Relaxed structures: Ba2BeN2

A uniaxial stress strained Ba2BeN2 along [100]. Positive strain is tensile. Indices refer to the conventional cell of the ordered crystal (I4/mmm). The atoms and the rest of the lattice relaxed, so that the only stress is the imposed one.

Ba2BeN2 (I4/mmm), relaxed in PBEsol+D3(BJ) (our DFT code):
{"group": "I4/mmm", "cell": {"a": 3.997, "c": 11.989}, "sites": [["Ba", "4e", 0, 0, 0.3502], ["Be", "2a", 0, 0, 0], ["N", "4e", 0, 0, 0.1283]]}

Ba2BeN2 (I4/mmm), relaxed in mBEEF (VASP):
{"group": "I4/mmm", "cell": {"a": 4.115, "c": 12.098}, "sites": [["Ba", "4e", 0, 0, 0.3486], ["Be", "2a", 0, 0, 0], ["N", "4e", 0, 0, 0.1272]]}

Ba2BeN2 (I4/mmm), -1.5% uniaxial strain along [100], relaxed in r2SCAN (our DFT code):
{"group": "Immm", "cell": {"a": 4.042, "b": 4.115, "c": 12.188}, "sites": [["Ba", "4i", 0, 0, 0.3496], ["Be", "2a", 0, 0, 0], ["N", "4i", 0, 0, 0.1265]]}

Ba2BeN2 (I4/mmm), -1.5% uniaxial strain along [100], relaxed in PBEsol (VASP):
{"group": "Immm", "cell": {"a": 3.989, "b": 4.063, "c": 12.107}, "sites": [["Ba", "4i", 0, 0, 0.3498], ["Be", "2a", 0, 0, 0], ["N", "4i", 0, 0, 0.1277]]}

Ba2BeN2 (I4/mmm), -1.5% uniaxial strain along [100], relaxed in PBEsol+D3(BJ) (our DFT code):
{"group": "Immm", "cell": {"a": 3.937, "b": 4.013, "c": 12.031}, "sites": [["Ba", "4i", 0, 0, 0.3501], ["Be", "2a", 0, 0, 0], ["N", "4i", 0, 0, 0.1277]]}

Ba2BeN2 (I4/mmm), -1.5% uniaxial strain along [100], relaxed in revTPSS (VASP):
{"group": "Immm", "cell": {"a": 4.031, "b": 4.107, "c": 12.195}, "sites": [["Ba", "4i", 0, 0, 0.3501], ["Be", "2a", 0, 0, 0], ["N", "4i", 0, 0, 0.1272]]}

Ba2BeN2 (I4/mmm), -1.5% uniaxial strain along [100], relaxed in mBEEF (VASP):
{"group": "Immm", "cell": {"a": 4.055, "b": 4.121, "c": 12.154}, "sites": [["Ba", "4i", 0, 0, 0.3489], ["Be", "2a", 0, 0, 0], ["N", "4i", 0, 0, 0.1266]]}

Ba2BeN2 (I4/mmm), -0.75% uniaxial strain along [100], relaxed in r2SCAN (our DFT code):
{"group": "Immm", "cell": {"a": 4.073, "b": 4.11, "c": 12.165}, "sites": [["Ba", "4i", 0, 0, 0.3496], ["Be", "2a", 0, 0, 0], ["N", "4i", 0, 0, 0.1268]]}

Ba2BeN2 (I4/mmm), -0.75% uniaxial strain along [100], relaxed in PBEsol (VASP):
{"group": "Immm", "cell": {"a": 4.019, "b": 4.056, "c": 12.085}, "sites": [["Ba", "4i", 0, 0, 0.3498], ["Be", "2a", 0, 0, 0], ["N", "4i", 0, 0, 0.128]]}

Ba2BeN2 (I4/mmm), -0.75% uniaxial strain along [100], relaxed in PBEsol+D3(BJ) (our DFT code):
{"group": "Immm", "cell": {"a": 3.967, "b": 4.005, "c": 12.01}, "sites": [["Ba", "4i", 0, 0, 0.3502], ["Be", "2a", 0, 0, 0], ["N", "4i", 0, 0, 0.128]]}

Ba2BeN2 (I4/mmm), -0.75% uniaxial strain along [100], relaxed in revTPSS (VASP):
{"group": "Immm", "cell": {"a": 4.062, "b": 4.1, "c": 12.174}, "sites": [["Ba", "4i", 0, 0, 0.3501], ["Be", "2a", 0, 0, 0], ["N", "4i", 0, 0, 0.1275]]}

Ba2BeN2 (I4/mmm), -0.75% uniaxial strain along [100], relaxed in mBEEF (VASP):
{"group": "Immm", "cell": {"a": 4.086, "b": 4.118, "c": 12.125}, "sites": [["Ba", "4i", 0, 0, 0.3488], ["Be", "2a", 0, 0, 0], ["N", "4i", 0, 0, 0.1269]]}

Ba2BeN2 (I4/mmm), +0.75% uniaxial strain along [100], relaxed in r2SCAN (our DFT code):
{"group": "Immm", "cell": {"a": 4.099, "b": 4.135, "c": 12.118}, "sites": [["Ba", "4i", 0, 0, 0.3495], ["Be", "2a", 0, 0, 0], ["N", "4i", 0, 0, 0.1274]]}

Ba2BeN2 (I4/mmm), +0.75% uniaxial strain along [100], relaxed in PBEsol (VASP):
{"group": "Immm", "cell": {"a": 4.043, "b": 4.08, "c": 12.04}, "sites": [["Ba", "4i", 0, 0, 0.3498], ["Be", "2a", 0, 0, 0], ["N", "4i", 0, 0, 0.1285]]}

Ba2BeN2 (I4/mmm), +0.75% uniaxial strain along [100], relaxed in PBEsol+D3(BJ) (our DFT code):
{"group": "Immm", "cell": {"a": 3.989, "b": 4.027, "c": 11.968}, "sites": [["Ba", "4i", 0, 0, 0.3502], ["Be", "2a", 0, 0, 0], ["N", "4i", 0, 0, 0.1285]]}

Ba2BeN2 (I4/mmm), +0.75% uniaxial strain along [100], relaxed in revTPSS (VASP):
{"group": "Immm", "cell": {"a": 4.086, "b": 4.123, "c": 12.133}, "sites": [["Ba", "4i", 0, 0, 0.35], ["Be", "2a", 0, 0, 0], ["N", "4i", 0, 0, 0.128]]}

Ba2BeN2 (I4/mmm), +0.75% uniaxial strain along [100], relaxed in mBEEF (VASP):
{"group": "Immm", "cell": {"a": 4.113, "b": 4.148, "c": 12.067}, "sites": [["Ba", "4i", 0, 0, 0.3485], ["Be", "2a", 0, 0, 0], ["N", "4i", 0, 0, 0.1276]]}

Ba2BeN2 (I4/mmm), +1.5% uniaxial strain along [100], relaxed in r2SCAN (our DFT code):
{"group": "Immm", "cell": {"a": 4.094, "b": 4.165, "c": 12.096}, "sites": [["Ba", "4i", 0, 0, 0.3494], ["Be", "2a", 0, 0, 0], ["N", "4i", 0, 0, 0.1277]]}

Ba2BeN2 (I4/mmm), +1.5% uniaxial strain along [100], relaxed in PBEsol (VASP):
{"group": "Immm", "cell": {"a": 4.037, "b": 4.11, "c": 12.018}, "sites": [["Ba", "4i", 0, 0, 0.3497], ["Be", "2a", 0, 0, 0], ["N", "4i", 0, 0, 0.1288]]}

Ba2BeN2 (I4/mmm), +1.5% uniaxial strain along [100], relaxed in PBEsol+D3(BJ) (our DFT code):
{"group": "Immm", "cell": {"a": 3.981, "b": 4.057, "c": 11.948}, "sites": [["Ba", "4i", 0, 0, 0.3503], ["Be", "2a", 0, 0, 0], ["N", "4i", 0, 0, 0.1288]]}

Ba2BeN2 (I4/mmm), +1.5% uniaxial strain along [100], relaxed in revTPSS (VASP):
{"group": "Immm", "cell": {"a": 4.08, "b": 4.154, "c": 12.113}, "sites": [["Ba", "4i", 0, 0, 0.35], ["Be", "2a", 0, 0, 0], ["N", "4i", 0, 0, 0.1282]]}

Ba2BeN2 (I4/mmm), +1.5% uniaxial strain along [100], relaxed in mBEEF (VASP):
{"group": "Immm", "cell": {"a": 4.112, "b": 4.179, "c": 12.037}, "sites": [["Ba", "4i", 0, 0, 0.3483], ["Be", "2a", 0, 0, 0], ["N", "4i", 0, 0, 0.1279]]}

Ba2BeN2 (I4/mmm), +1.5% uniaxial strain along [100], other dimensions held, relaxed in r2SCAN (our DFT code):
{"group": "Immm", "cell": {"a": 4.104, "b": 4.165, "c": 12.142}, "sites": [["Ba", "4i", 0, 0, 0.3492], ["Be", "2a", 0, 0, 0], ["N", "4i", 0, 0, 0.1274]]}

Ba2BeN2 (I4/mmm), +1.5% uniaxial strain along [100], other dimensions held, relaxed in PBEsol (VASP):
{"group": "Immm", "cell": {"a": 4.05, "b": 4.11, "c": 12.062}, "sites": [["Ba", "4i", 0, 0, 0.3495], ["Be", "2a", 0, 0, 0], ["N", "4i", 0, 0, 0.1285]]}

Ba2BeN2 (I4/mmm), +1.5% uniaxial strain along [100], other dimensions held, relaxed in PBEsol+D3(BJ) (our DFT code):
{"group": "Immm", "cell": {"a": 3.997, "b": 4.057, "c": 11.989}, "sites": [["Ba", "4i", 0, 0, 0.3501], ["Be", "2a", 0, 0, 0], ["N", "4i", 0, 0, 0.1286]]}

Ba2BeN2 (I4/mmm), +1.5% uniaxial strain along [100], other dimensions held, relaxed in revTPSS (VASP):
{"group": "Immm", "cell": {"a": 4.093, "b": 4.154, "c": 12.154}, "sites": [["Ba", "4i", 0, 0, 0.3498], ["Be", "2a", 0, 0, 0], ["N", "4i", 0, 0, 0.128]]}

Ba2BeN2 (I4/mmm), +1.5% uniaxial strain along [100], other dimensions held, relaxed in mBEEF (VASP):
{"group": "Immm", "cell": {"a": 4.117, "b": 4.179, "c": 12.092}, "sites": [["Ba", "4i", 0, 0, 0.3482], ["Be", "2a", 0, 0, 0], ["N", "4i", 0, 0, 0.1275]]}
